Relaxed structures from a DFT study of a vacancy of Mo beside an adatom of H in free-standing monolayer 2H-MoSe2

They can include metastable forms and reference structures, such as a clean host or a free molecule. Learned potentials proposed many of the starting structures, and made any amorphous part.

A slab (HMo35Se72, charge -2, net moment 1 μB), relaxed in r2SCAN+rVV10:
108
Lattice="19.822 0 0 -9.911 17.1663 0 0 0 19" pbc="T T F"
Se -0.027 2.069 7.187
Se 1.649 4.841 7.24
Se 3.239 1.853 7.286
Se 6.588 1.891 7.274
Se 9.909 1.899 7.283
Se 13.226 1.895 7.299
Se 16.548 1.866 7.32
Se -1.668 4.833 7.255
Se 4.939 4.754 7.269
Se 8.251 4.758 7.281
Se 11.562 4.759 7.287
Se 14.871 4.759 7.287
Se 6.605 7.627 7.288
Se 9.906 7.627 7.293
Se 13.212 7.628 7.29
Se -3.307 7.653 7.274
Se 0 7.671 7.265
Se 3.308 7.656 7.271
Se -4.95 10.491 7.284
Se -1.644 10.505 7.278
Se 1.662 10.51 7.282
Se 4.964 10.502 7.297
Se 8.26 10.498 7.319
Se 11.554 10.494 7.31
Se -6.606 13.338 7.313
Se -3.289 13.34 7.283
Se 0.014 13.354 7.283
Se 3.32 13.356 7.309
Se 6.627 13.363 7.34
Se -4.918 16.173 7.274
Se -1.638 16.201 7.279
Se 1.662 16.207 7.291
Se 4.97 16.198 7.316
Se 9.908 13.373 7.357
Se -8.247 16.185 7.356
Se 8.44 16.297 7.624
Mo 4.924 2.841 8.918
Mo 8.245 2.848 8.932
Mo 1.595 2.948 8.887
Mo 11.56 2.852 8.943
Mo -1.643 2.951 8.913
Mo 6.592 5.708 8.932
Mo 9.904 5.711 8.94
Mo 13.215 5.716 8.94
Mo -3.311 5.761 8.935
Mo -0.003 5.775 8.915
Mo 3.303 5.752 8.921
Mo -4.951 8.589 8.941
Mo -1.65 8.604 8.933
Mo 1.653 8.604 8.932
Mo 4.953 8.588 8.943
Mo -3.291 11.44 8.942
Mo 0.007 11.451 8.941
Mo -1.638 14.296 8.941
Mo -6.579 17.068 8.931
Mo -3.286 17.149 8.935
Mo 0.002 17.158 8.941
Mo 14.873 2.858 8.951
Mo 8.254 8.571 8.954
Mo 11.561 8.573 8.951
Mo -6.585 11.419 8.957
Mo 3.304 11.444 8.955
Mo 6.596 11.432 8.977
Mo 9.911 11.434 8.986
Mo -8.229 14.256 9.011
Mo -4.923 14.283 8.952
Mo 1.653 14.303 8.952
Mo 4.952 14.299 8.987
Mo 8.244 14.25 9.044
Mo 6.554 17.133 9.016
Mo 3.296 17.154 8.962
Se -0.004 1.921 10.467
Se 3.221 1.871 10.534
Se 6.575 1.899 10.582
Se 9.899 1.903 10.592
Se 13.216 1.91 10.604
Se 16.56 1.935 10.599
Se 4.928 4.745 10.576
Se -1.65 4.824 10.588
Se 1.645 4.811 10.575
Se 8.243 4.754 10.587
Se 11.56 4.761 10.594
Se 14.873 4.773 10.595
Se -3.298 7.649 10.598
Se 3.298 7.636 10.591
Se 6.594 7.608 10.596
Se 9.908 7.612 10.603
Se 13.221 7.621 10.597
Se 0.002 7.655 10.589
Se -4.935 10.48 10.609
Se -1.641 10.495 10.598
Se 1.649 10.493 10.602
Se 4.941 10.473 10.618
Se 8.253 10.465 10.627
Se 11.577 10.47 10.618
Se -6.556 13.312 10.627
Se -3.278 13.339 10.606
Se 0.003 13.349 10.604
Se 3.288 13.341 10.621
Se -8.183 16.145 10.634
Se -4.922 16.189 10.607
Se -1.645 16.205 10.597
Se 1.637 16.209 10.609
Se 6.574 13.308 10.663
Se 9.938 13.325 10.671
Se 4.905 16.203 10.657
Se 8.269 16.212 10.722
H 7.386 15.708 11.813

A slab (HMo35Se72, charge -2, net moment 3 μB), relaxed in r2SCAN+rVV10:
108
Lattice="19.822 0 0 -9.911 17.1663 0 0 0 19" pbc="T T F"
Se 3.262 1.878 7.231
Se 6.598 1.894 7.241
Se -0.022 2.001 7.208
Se -1.663 4.8 7.248
Se 1.644 4.816 7.226
Se 4.942 4.764 7.239
Se 3.302 7.648 7.246
Se -0.004 7.654 7.245
Se -4.921 16.18 7.238
Se -1.64 16.2 7.249
Se 9.912 1.901 7.257
Se 13.227 1.894 7.28
Se 16.55 1.866 7.316
Se 8.254 4.764 7.251
Se 11.563 4.761 7.263
Se 14.87 4.754 7.268
Se -3.306 7.64 7.254
Se 6.605 7.633 7.259
Se 9.906 7.634 7.266
Se 13.211 7.629 7.265
Se -4.951 10.487 7.259
Se -1.647 10.495 7.254
Se 1.655 10.501 7.257
Se 4.955 10.498 7.27
Se 8.258 10.508 7.289
Se 11.552 10.502 7.278
Se -6.595 13.334 7.266
Se -3.289 13.338 7.252
Se 0.008 13.349 7.258
Se 3.309 13.353 7.284
Se 6.601 13.362 7.299
Se 9.898 13.398 7.335
Se -8.216 16.167 7.257
Se 1.656 16.206 7.268
Se 4.961 16.196 7.293
Se 8.423 16.302 7.59
Mo 4.934 2.847 8.883
Mo -1.633 2.925 8.921
Mo 1.622 2.909 8.861
Mo 8.248 2.853 8.903
Mo 11.559 2.854 8.92
Mo 14.87 2.858 8.938
Mo -3.311 5.748 8.917
Mo 3.301 5.744 8.896
Mo 6.596 5.715 8.903
Mo 9.904 5.717 8.913
Mo 13.214 5.718 8.918
Mo -0.005 5.757 8.899
Mo -4.952 8.585 8.917
Mo -1.651 8.595 8.911
Mo 1.649 8.595 8.909
Mo 4.948 8.584 8.915
Mo 8.252 8.581 8.925
Mo 11.56 8.582 8.923
Mo -6.588 11.425 8.926
Mo -3.293 11.438 8.915
Mo 0.002 11.445 8.916
Mo 3.296 11.439 8.928
Mo 6.588 11.437 8.947
Mo -4.929 14.283 8.912
Mo -1.643 14.296 8.912
Mo 1.644 14.3 8.928
Mo -6.58 17.115 8.873
Mo -3.286 17.151 8.902
Mo -0.003 17.158 8.915
Mo 3.288 17.152 8.94
Mo 9.911 11.446 8.952
Mo -8.197 14.286 8.955
Mo 4.94 14.295 8.963
Mo 8.193 14.253 9.011
Mo 6.531 17.131 9.001
Se -0.005 1.923 10.508
Se 3.247 1.879 10.509
Se 6.581 1.901 10.549
Se 4.935 4.749 10.547
Se 1.646 4.783 10.546
Se -8.231 16.184 10.549
Se 9.895 1.904 10.566
Se 13.208 1.908 10.585
Se 16.549 1.929 10.591
Se -1.648 4.814 10.574
Se 8.244 4.759 10.559
Se 11.556 4.765 10.57
Se 14.869 4.775 10.578
Se -3.301 7.643 10.575
Se 0.001 7.644 10.567
Se 3.295 7.628 10.566
Se 6.596 7.614 10.568
Se 9.906 7.621 10.573
Se 13.216 7.626 10.572
Se -4.94 10.482 10.579
Se -1.647 10.491 10.574
Se 1.643 10.486 10.577
Se 4.936 10.469 10.588
Se 8.253 10.479 10.594
Se 11.572 10.483 10.587
Se -6.558 13.323 10.592
Se -3.287 13.343 10.574
Se -0.006 13.345 10.578
Se 3.277 13.336 10.596
Se 6.555 13.303 10.646
Se 9.939 13.359 10.613
Se -4.944 16.201 10.558
Se -1.654 16.205 10.569
Se 1.627 16.206 10.586
Se 4.889 16.194 10.641
Se 8.255 16.212 10.689
H 7.381 15.711 11.792

A slab (HMo35Se72, charge -2, net moment 1 μB), relaxed in r2SCAN+rVV10:
108
Lattice="19.822 0 0 -9.911 17.1663 0 0 0 19" pbc="T T F"
Se 3.356 1.905 7.236
Se 1.653 4.788 7.228
Se 6.632 1.907 7.268
Se 9.915 1.907 7.283
Se 13.198 1.902 7.303
Se 16.472 1.882 7.312
Se -1.658 4.761 7.254
Se 4.957 4.785 7.278
Se 8.262 4.781 7.275
Se 11.562 4.776 7.285
Se 14.865 4.768 7.306
Se -3.305 7.63 7.275
Se -0.004 7.612 7.29
Se 3.3 7.64 7.266
Se 6.608 7.648 7.276
Se 13.211 7.641 7.281
Se 9.908 7.65 7.282
Se -4.945 10.486 7.275
Se -1.646 10.479 7.272
Se 1.645 10.484 7.275
Se 4.94 10.491 7.285
Se 8.254 10.523 7.291
Se 11.555 10.52 7.282
Se -6.564 13.336 7.256
Se -3.279 13.336 7.267
Se 0.002 13.337 7.278
Se 3.285 13.345 7.296
Se 6.556 13.343 7.29
Se 9.894 13.431 7.325
Se -8.162 16.195 7.269
Se -4.899 16.198 7.258
Se -1.631 16.199 7.266
Se 1.638 16.201 7.283
Se 4.919 16.203 7.315
Se 8.25 16.234 7.513
Se 0.016 1.61 7.724
Mo 3.401 0.024 8.906
Mo 4.979 2.86 8.919
Mo 8.265 2.87 8.93
Mo 11.55 2.869 8.945
Mo 1.801 2.956 8.911
Mo -3.283 5.744 8.943
Mo 0.001 5.686 8.933
Mo 3.281 5.747 8.924
Mo 6.611 5.74 8.928
Mo 9.909 5.737 8.935
Mo 13.206 5.739 8.942
Mo -4.95 8.586 8.935
Mo -1.659 8.581 8.934
Mo 1.654 8.582 8.932
Mo 4.945 8.583 8.934
Mo 8.254 8.604 8.937
Mo 11.562 8.605 8.935
Mo -6.586 11.441 8.933
Mo -3.289 11.435 8.931
Mo -0.003 11.431 8.935
Mo 3.282 11.432 8.945
Mo 9.911 11.474 8.944
Mo -8.162 14.315 8.918
Mo -4.919 14.288 8.922
Mo -1.641 14.295 8.932
Mo 1.631 14.295 8.947
Mo -3.26 17.153 8.924
Mo -0.005 17.157 8.938
Mo 16.385 0.02 9.012
Mo 14.839 2.858 8.967
Mo 18.03 2.947 8.962
Mo 6.576 11.436 8.953
Mo 8.14 14.249 8.986
Mo 4.914 14.287 8.97
Mo 3.252 17.15 8.962
Se 0.013 1.609 10.089
Se -8.212 16.229 10.502
Se 3.35 1.9 10.589
Se 6.622 1.906 10.58
Se 9.899 1.909 10.592
Se 13.177 1.91 10.613
Se -1.649 4.787 10.635
Se 1.66 4.771 10.615
Se 4.953 4.778 10.568
Se 8.255 4.779 10.585
Se 11.554 4.783 10.595
Se 14.862 4.794 10.594
Se -3.303 7.64 10.6
Se 0 7.612 10.575
Se 3.298 7.63 10.593
Se 6.606 7.639 10.589
Se 9.909 7.648 10.588
Se 13.21 7.648 10.592
Se -4.944 10.491 10.591
Se -1.65 10.48 10.594
Se 1.637 10.475 10.599
Se 4.931 10.471 10.602
Se 8.261 10.508 10.598
Se 11.565 10.515 10.591
Se -6.563 13.347 10.594
Se -3.287 13.34 10.589
Se -0.012 13.333 10.597
Se 3.262 13.329 10.613
Se 9.939 13.412 10.574
Se -4.914 16.204 10.578
Se -1.645 16.199 10.596
Se 1.611 16.198 10.613
Se 4.857 16.194 10.644
Se 16.466 1.927 10.659
Se 6.536 13.3 10.651
Se 8.191 16.199 10.663
H 7.323 15.714 11.772

A slab (HMo35Se72, charge -2, net moment 1 μB), relaxed in HSE06:
108
Lattice="19.6876 0 0 -9.8438 17.05 0 0 0 19" pbc="T T F"
Se -0.027 2.063 7.202
Se 3.221 1.841 7.306
Se 6.544 1.879 7.292
Se 9.842 1.888 7.297
Se 13.138 1.884 7.308
Se 16.439 1.857 7.333
Se 4.906 4.722 7.287
Se 8.196 4.727 7.296
Se 11.484 4.729 7.299
Se 14.772 4.73 7.3
Se -1.655 4.808 7.268
Se 1.641 4.811 7.255
Se -3.284 7.605 7.289
Se 0.001 7.621 7.281
Se 3.287 7.605 7.287
Se 6.561 7.575 7.302
Se 9.84 7.575 7.306
Se 13.124 7.578 7.303
Se -4.916 10.423 7.299
Se -1.633 10.436 7.293
Se 1.65 10.439 7.295
Se 4.93 10.43 7.309
Se 8.205 10.424 7.331
Se 11.478 10.423 7.325
Se -6.563 13.253 7.333
Se -3.269 13.252 7.3
Se 0.012 13.265 7.297
Se 3.297 13.266 7.318
Se 6.583 13.269 7.348
Se -4.884 16.064 7.291
Se -1.629 16.093 7.295
Se 1.649 16.099 7.302
Se 4.933 16.087 7.32
Se 9.846 13.279 7.372
Se -8.2 16.083 7.391
Se 8.386 16.176 7.617
Mo 4.895 2.824 8.93
Mo 8.191 2.83 8.941
Mo 11.483 2.834 8.947
Mo -1.63 2.944 8.921
Mo 1.592 2.938 8.9
Mo -3.288 5.726 8.942
Mo -0.001 5.74 8.925
Mo 3.282 5.715 8.931
Mo 6.549 5.67 8.94
Mo 9.839 5.673 8.946
Mo 13.127 5.679 8.946
Mo -4.917 8.533 8.948
Mo -1.638 8.549 8.941
Mo 1.643 8.549 8.94
Mo 4.921 8.531 8.949
Mo 0.008 11.376 8.947
Mo -1.627 14.202 8.949
Mo -6.527 16.953 8.945
Mo -3.263 17.034 8.945
Mo 0.003 17.044 8.947
Mo 14.772 2.842 8.953
Mo 8.199 8.513 8.96
Mo 11.484 8.515 8.957
Mo -6.54 11.344 8.966
Mo -3.269 11.364 8.951
Mo 3.283 11.367 8.959
Mo 6.552 11.353 8.98
Mo 9.844 11.354 8.993
Mo 8.19 14.149 9.046
Mo -4.89 14.189 8.964
Mo 1.642 14.207 8.956
Mo 4.918 14.201 8.987
Mo 11.51 14.155 9.027
Mo 3.274 17.038 8.962
Mo 6.506 17.012 9.014
Se -0.003 1.91 10.463
Se 3.203 1.861 10.54
Se 6.535 1.888 10.585
Se 9.835 1.891 10.592
Se 13.129 1.897 10.599
Se 16.448 1.924 10.593
Se 4.897 4.716 10.579
Se 8.19 4.723 10.588
Se 11.484 4.729 10.592
Se 14.774 4.741 10.593
Se -1.639 4.799 10.592
Se 1.636 4.785 10.582
Se -3.276 7.6 10.598
Se 0.003 7.607 10.59
Se 3.277 7.588 10.592
Se 6.551 7.558 10.596
Se 9.842 7.56 10.602
Se 13.132 7.569 10.596
Se -4.902 10.41 10.61
Se -1.629 10.427 10.599
Se 1.639 10.425 10.601
Se 4.908 10.404 10.615
Se 8.196 10.393 10.625
Se 11.499 10.398 10.617
Se -6.51 13.22 10.632
Se -3.255 13.25 10.607
Se 0.005 13.261 10.603
Se 3.267 13.253 10.616
Se -4.885 16.081 10.615
Se -1.631 16.097 10.598
Se 1.629 16.101 10.605
Se 6.528 13.219 10.658
Se 9.868 13.228 10.672
Se -8.12 16.03 10.65
Se 4.871 16.091 10.652
Se 8.214 16.103 10.705
H 7.332 15.608 11.798

A slab (HMo35Se72, charge -2, net moment 3 μB), relaxed in HSE06:
108
Lattice="19.6876 0 0 -9.8438 17.05 0 0 0 19" pbc="T T F"
Se 3.244 1.871 7.236
Se 6.558 1.885 7.245
Se -0.019 1.991 7.224
Se 4.912 4.735 7.244
Se 1.636 4.786 7.234
Se -0.001 7.603 7.249
Se 3.281 7.597 7.249
Se -8.142 16.049 7.246
Se -4.882 16.073 7.237
Se 9.848 1.891 7.26
Se 13.141 1.883 7.284
Se 16.445 1.858 7.326
Se 8.202 4.735 7.254
Se 11.488 4.731 7.265
Se 14.773 4.724 7.273
Se -1.647 4.772 7.254
Se -3.281 7.589 7.257
Se 6.562 7.583 7.261
Se 9.841 7.583 7.265
Se 13.125 7.578 7.265
Se -4.912 10.415 7.257
Se -1.633 10.425 7.255
Se 1.644 10.43 7.259
Se 4.921 10.426 7.271
Se 8.202 10.439 7.286
Se 11.477 10.432 7.275
Se -6.539 13.241 7.26
Se -3.261 13.249 7.251
Se 0.01 13.259 7.259
Se 3.285 13.263 7.285
Se 6.55 13.269 7.293
Se 9.835 13.312 7.332
Se -1.625 16.093 7.25
Se 1.646 16.098 7.27
Se 4.922 16.085 7.291
Se 8.355 16.188 7.584
Mo 4.905 2.832 8.881
Mo 8.196 2.838 8.899
Mo 11.483 2.837 8.916
Mo 14.77 2.842 8.935
Mo -1.618 2.918 8.925
Mo 1.621 2.896 8.864
Mo -3.285 5.713 8.914
Mo -0.003 5.722 8.899
Mo 3.282 5.709 8.894
Mo 6.556 5.679 8.898
Mo 9.841 5.681 8.907
Mo 13.126 5.683 8.913
Mo -4.916 8.528 8.91
Mo -1.638 8.539 8.907
Mo 1.641 8.538 8.905
Mo 4.917 8.526 8.91
Mo 8.199 8.525 8.917
Mo 11.485 8.526 8.914
Mo -6.539 11.348 8.916
Mo -3.268 11.362 8.908
Mo 0.003 11.369 8.91
Mo 3.274 11.361 8.922
Mo 6.543 11.359 8.938
Mo 9.846 11.369 8.939
Mo -8.128 14.188 8.938
Mo -4.89 14.187 8.903
Mo -1.629 14.201 8.906
Mo 1.633 14.204 8.922
Mo -6.527 17.005 8.867
Mo -3.259 17.038 8.896
Mo -0.001 17.044 8.91
Mo 3.266 17.036 8.936
Mo 4.903 14.197 8.956
Mo 8.128 14.15 8.999
Mo 6.475 17.01 8.996
Se -0.004 1.93 10.51
Se 3.233 1.867 10.501
Se 6.542 1.89 10.538
Se 4.907 4.72 10.537
Se 8.193 4.73 10.548
Se 1.639 4.756 10.54
Se -8.167 16.072 10.528
Se -4.906 16.092 10.543
Se 9.831 1.894 10.554
Se 13.12 1.896 10.574
Se 16.44 1.92 10.58
Se 11.481 4.736 10.558
Se 14.769 4.746 10.567
Se -1.636 4.793 10.569
Se -3.277 7.595 10.563
Se 0.003 7.597 10.557
Se 3.276 7.58 10.555
Se 6.556 7.566 10.555
Se 9.842 7.573 10.559
Se 13.128 7.578 10.559
Se -4.904 10.413 10.564
Se -1.635 10.423 10.561
Se 1.633 10.417 10.565
Se 4.905 10.4 10.574
Se 8.201 10.412 10.576
Se 11.496 10.415 10.57
Se -6.508 13.233 10.575
Se 3.254 13.245 10.583
Se 6.508 13.212 10.634
Se -3.262 13.254 10.559
Se -0.005 13.256 10.565
Se 9.88 13.273 10.588
Se -1.641 16.097 10.556
Se 1.616 16.098 10.574
Se 4.852 16.081 10.633
Se 8.197 16.099 10.659
H 7.34 15.606 11.776

A slab (HMo35Se72, charge -2, net moment 1 μB), relaxed in HSE06:
108
Lattice="19.6876 0 0 -9.8438 17.05 0 0 0 19" pbc="T T F"
Se 1.64 4.766 7.244
Se 3.322 1.884 7.267
Se 6.583 1.891 7.283
Se 9.844 1.894 7.295
Se 13.105 1.889 7.313
Se 16.357 1.873 7.325
Se -1.652 4.741 7.267
Se 4.919 4.749 7.295
Se 8.203 4.746 7.288
Se 11.481 4.743 7.297
Se 14.762 4.739 7.318
Se -3.284 7.582 7.288
Se -0.006 7.563 7.305
Se 3.277 7.592 7.28
Se 6.562 7.594 7.289
Se 9.839 7.596 7.295
Se 13.119 7.588 7.294
Se -4.91 10.412 7.289
Se -1.635 10.409 7.286
Se 1.633 10.413 7.288
Se 4.906 10.419 7.297
Se 8.198 10.45 7.304
Se 11.477 10.444 7.296
Se -6.513 13.236 7.275
Se -3.255 13.242 7.282
Se 0.001 13.246 7.291
Se 6.511 13.25 7.299
Se 3.261 13.252 7.307
Se 9.836 13.335 7.34
Se -8.093 16.064 7.288
Se -4.858 16.08 7.273
Se -1.619 16.087 7.28
Se 1.624 16.09 7.295
Se 4.876 16.091 7.321
Se 8.164 16.114 7.491
Se 0.004 1.575 7.781
Mo 4.946 2.837 8.929
Mo 8.206 2.848 8.936
Mo 11.468 2.849 8.949
Mo 1.776 2.956 8.927
Mo -3.265 5.712 8.95
Mo -0.004 5.653 8.942
Mo 3.26 5.714 8.933
Mo 6.565 5.699 8.934
Mo 9.839 5.696 8.939
Mo 13.113 5.701 8.946
Mo -4.918 8.526 8.942
Mo -1.65 8.526 8.942
Mo 1.643 8.526 8.939
Mo 4.911 8.525 8.94
Mo 8.197 8.543 8.942
Mo 11.482 8.543 8.941
Mo -6.538 11.355 8.941
Mo -3.265 11.355 8.939
Mo -0.003 11.353 8.942
Mo 3.26 11.354 8.95
Mo -8.1 14.205 8.932
Mo -4.88 14.185 8.934
Mo -1.629 14.196 8.939
Mo -6.456 17.047 8.923
Mo -3.234 17.035 8.934
Mo -0.005 17.04 8.944
Mo 16.263 0.015 9.007
Mo 14.732 2.841 8.969
Mo 17.907 2.943 8.968
Mo 6.53 11.357 8.957
Mo 9.844 11.39 8.95
Mo 8.087 14.143 8.989
Mo 1.619 14.198 8.952
Mo 4.878 14.189 8.972
Mo 3.225 17.033 8.965
Se 0.011 1.604 10.103
Se -8.132 16.092 10.522
Se 3.323 1.883 10.588
Se 6.577 1.892 10.581
Se 9.83 1.895 10.59
Se 13.084 1.896 10.608
Se 16.348 1.914 10.647
Se 4.918 4.744 10.568
Se 8.198 4.745 10.584
Se 11.473 4.75 10.593
Se -1.646 4.765 10.639
Se 1.649 4.757 10.623
Se 14.757 4.761 10.591
Se -3.284 7.592 10.601
Se -0.002 7.565 10.576
Se 3.277 7.584 10.593
Se 6.56 7.586 10.587
Se 9.84 7.593 10.586
Se 13.118 7.594 10.592
Se -4.909 10.415 10.592
Se -1.638 10.41 10.595
Se 1.627 10.405 10.598
Se 4.898 10.401 10.6
Se 8.203 10.434 10.595
Se 11.486 10.438 10.591
Se -6.511 13.243 10.598
Se -3.26 13.245 10.592
Se -0.01 13.242 10.597
Se 3.241 13.238 10.61
Se 6.49 13.21 10.647
Se 9.876 13.313 10.576
Se -4.865 16.086 10.587
Se -1.63 16.088 10.596
Se 1.599 16.087 10.611
Se 4.82 16.081 10.639
Se 8.135 16.091 10.638
H 7.279 15.616 11.756

A slab (HMo35Se72, charge -2, net moment 1 μB), relaxed in HSE06:
108
Lattice="19.6876 0 0 -9.8438 17.05 0 0 0 19" pbc="T T F"
Se 3.266 1.884 7.208
Se 6.568 1.887 7.237
Se -0.016 1.988 7.204
Se 4.919 4.744 7.237
Se 1.635 4.782 7.23
Se 3.28 7.596 7.249
Se -8.138 16.047 7.215
Se -4.886 16.075 7.231
Se -1.626 16.093 7.249
Se 16.447 1.848 7.337
Se 9.855 1.892 7.26
Se 13.146 1.884 7.29
Se 8.209 4.739 7.251
Se 11.494 4.733 7.269
Se 14.778 4.722 7.282
Se -1.646 4.764 7.255
Se -3.28 7.586 7.266
Se -0.002 7.6 7.254
Se 6.566 7.588 7.26
Se 9.846 7.587 7.27
Se 13.128 7.579 7.273
Se -4.915 10.417 7.267
Se -1.635 10.423 7.261
Se 1.642 10.428 7.263
Se 4.919 10.425 7.274
Se 8.205 10.442 7.291
Se 11.478 10.437 7.283
Se -6.542 13.243 7.257
Se -3.264 13.249 7.255
Se 0.008 13.258 7.262
Se 3.282 13.261 7.288
Se 6.546 13.265 7.302
Se 9.824 13.317 7.338
Se 1.644 16.097 7.273
Se 4.918 16.085 7.301
Se 8.373 16.2 7.631
Mo 1.642 2.877 8.843
Mo -6.533 17.033 8.846
Mo 4.915 2.837 8.87
Mo 8.202 2.841 8.895
Mo 11.486 2.838 8.919
Mo 14.774 2.841 8.945
Mo -1.608 2.917 8.932
Mo -3.28 5.707 8.923
Mo -0.002 5.715 8.899
Mo 3.284 5.705 8.89
Mo 6.561 5.682 8.895
Mo 9.844 5.683 8.909
Mo 13.13 5.683 8.92
Mo -4.915 8.529 8.919
Mo -1.637 8.537 8.913
Mo 1.641 8.535 8.907
Mo 4.916 8.524 8.911
Mo 8.201 8.528 8.92
Mo 11.488 8.529 8.921
Mo -6.541 11.356 8.924
Mo -3.269 11.364 8.914
Mo 0.001 11.367 8.914
Mo 3.271 11.359 8.926
Mo 6.541 11.356 8.943
Mo 9.848 11.373 8.946
Mo -8.124 14.197 8.935
Mo -4.896 14.191 8.901
Mo -1.632 14.203 8.907
Mo 1.63 14.203 8.926
Mo -3.261 17.041 8.891
Mo -0.004 17.045 8.91
Mo 3.262 17.036 8.942
Mo 4.897 14.194 8.964
Mo 8.121 14.155 9.011
Mo 6.476 17.003 9.01
Se 0.015 1.866 10.464
Se 3.251 1.878 10.494
Se 6.546 1.893 10.531
Se 1.644 4.736 10.529
Se 4.912 4.722 10.531
Se 8.195 4.731 10.547
Se -8.216 16.127 10.474
Se -4.919 16.106 10.531
Se 9.831 1.895 10.555
Se 13.12 1.897 10.58
Se 16.442 1.915 10.591
Se 11.482 4.737 10.562
Se 14.773 4.745 10.576
Se -1.628 4.788 10.581
Se -3.275 7.593 10.571
Se 0.006 7.59 10.56
Se 3.276 7.573 10.556
Se 6.557 7.566 10.555
Se 9.844 7.574 10.562
Se 13.129 7.58 10.566
Se -4.905 10.417 10.571
Se -1.635 10.422 10.567
Se 1.631 10.413 10.568
Se 4.901 10.394 10.577
Se 8.202 10.413 10.581
Se 11.496 10.42 10.577
Se -6.511 13.245 10.582
Se 3.247 13.241 10.588
Se 6.5 13.201 10.64
Se -3.267 13.26 10.561
Se -0.01 13.256 10.568
Se 9.879 13.279 10.594
Se -1.647 16.1 10.556
Se 1.609 16.097 10.577
Se 4.839 16.078 10.639
Se 8.163 16.079 10.705
H 7.286 15.573 11.796

A slab (HMo35Se72, charge +2, net moment 1 μB), relaxed in rev-vdW-DF2:
108
Lattice="19.8217 0 0 -9.9108 17.1661 0 0 0 19" pbc="T T F"
Se 3.322 1.918 7.146
Se 0.024 1.945 7.203
Se 6.626 1.914 7.186
Se 9.921 1.91 7.207
Se 13.219 1.9 7.235
Se 14.86 4.748 7.213
Se -1.655 4.757 7.198
Se 1.663 4.819 7.168
Se 4.97 4.782 7.186
Se 8.268 4.774 7.2
Se 11.562 4.764 7.208
Se -3.31 7.624 7.197
Se -0.002 7.637 7.194
Se 3.311 7.642 7.2
Se 6.614 7.637 7.208
Se 9.907 7.631 7.208
Se 13.205 7.624 7.201
Se -4.963 10.487 7.197
Se -1.651 10.49 7.2
Se 1.658 10.497 7.212
Se 4.959 10.496 7.228
Se 8.255 10.498 7.236
Se 11.542 10.496 7.214
Se -3.298 13.346 7.194
Se -6.618 13.353 7.197
Se 0.009 13.353 7.212
Se 3.315 13.358 7.246
Se -8.21 16.21 7.199
Se -4.906 16.196 7.166
Se -1.637 16.213 7.199
Se 1.659 16.213 7.228
Se 16.532 1.86 7.265
Se 6.606 13.358 7.285
Se 9.876 13.387 7.264
Se 4.961 16.209 7.285
Se 8.413 16.302 7.608
Mo 1.67 2.898 8.816
Mo 4.957 2.862 8.849
Mo -6.565 17.164 8.817
Mo 6.616 0.01 8.864
Mo 9.907 0.006 8.888
Mo 13.195 0.006 8.925
Mo -1.65 2.872 8.909
Mo 8.262 2.864 8.874
Mo 11.56 2.864 8.893
Mo 14.871 2.855 8.914
Mo 0.002 5.723 8.864
Mo 3.316 5.724 8.865
Mo 6.612 5.723 8.874
Mo 9.912 5.723 8.881
Mo 13.212 5.721 8.881
Mo 16.509 5.717 8.875
Mo -1.656 8.58 8.871
Mo 1.651 8.58 8.877
Mo 4.959 8.577 8.889
Mo 8.26 8.579 8.894
Mo 11.56 8.582 8.882
Mo 14.859 8.579 8.872
Mo -3.309 11.442 8.871
Mo -0.004 11.442 8.882
Mo 3.301 11.438 8.905
Mo 6.603 11.425 8.925
Mo 13.206 11.439 8.875
Mo 9.908 11.452 8.915
Mo -8.249 14.299 8.906
Mo -4.954 14.307 8.863
Mo -1.655 14.306 8.876
Mo 1.645 14.305 8.904
Mo 4.948 14.3 8.954
Mo 8.226 14.256 9.009
Mo 6.548 17.163 9.009
Se 0.018 1.847 10.424
Se -8.305 16.261 10.417
Se 3.293 1.901 10.505
Se 6.603 1.915 10.539
Se 1.656 4.77 10.534
Se 4.96 4.761 10.54
Se -3.308 7.63 10.547
Se -0.004 7.627 10.546
Se -4.957 10.486 10.547
Se -1.661 10.485 10.549
Se -3.307 13.349 10.545
Se -4.951 16.215 10.533
Se 9.9 1.915 10.562
Se 13.196 1.924 10.587
Se 16.516 1.938 10.623
Se -1.647 4.797 10.556
Se 8.26 4.768 10.552
Se 11.559 4.776 10.561
Se 14.861 4.784 10.565
Se 3.3 7.619 10.552
Se 6.608 7.616 10.562
Se 9.916 7.622 10.561
Se 13.214 7.629 10.554
Se 1.637 10.478 10.562
Se 4.937 10.461 10.583
Se 8.265 10.466 10.587
Se 11.573 10.478 10.565
Se -6.581 13.342 10.555
Se -0.018 13.345 10.562
Se 3.272 13.333 10.596
Se 6.559 13.285 10.639
Se 9.937 13.336 10.623
Se -1.663 16.214 10.551
Se 1.617 16.212 10.582
Se 4.874 16.204 10.639
Se 8.192 16.174 10.767
H 7.295 15.656 11.854
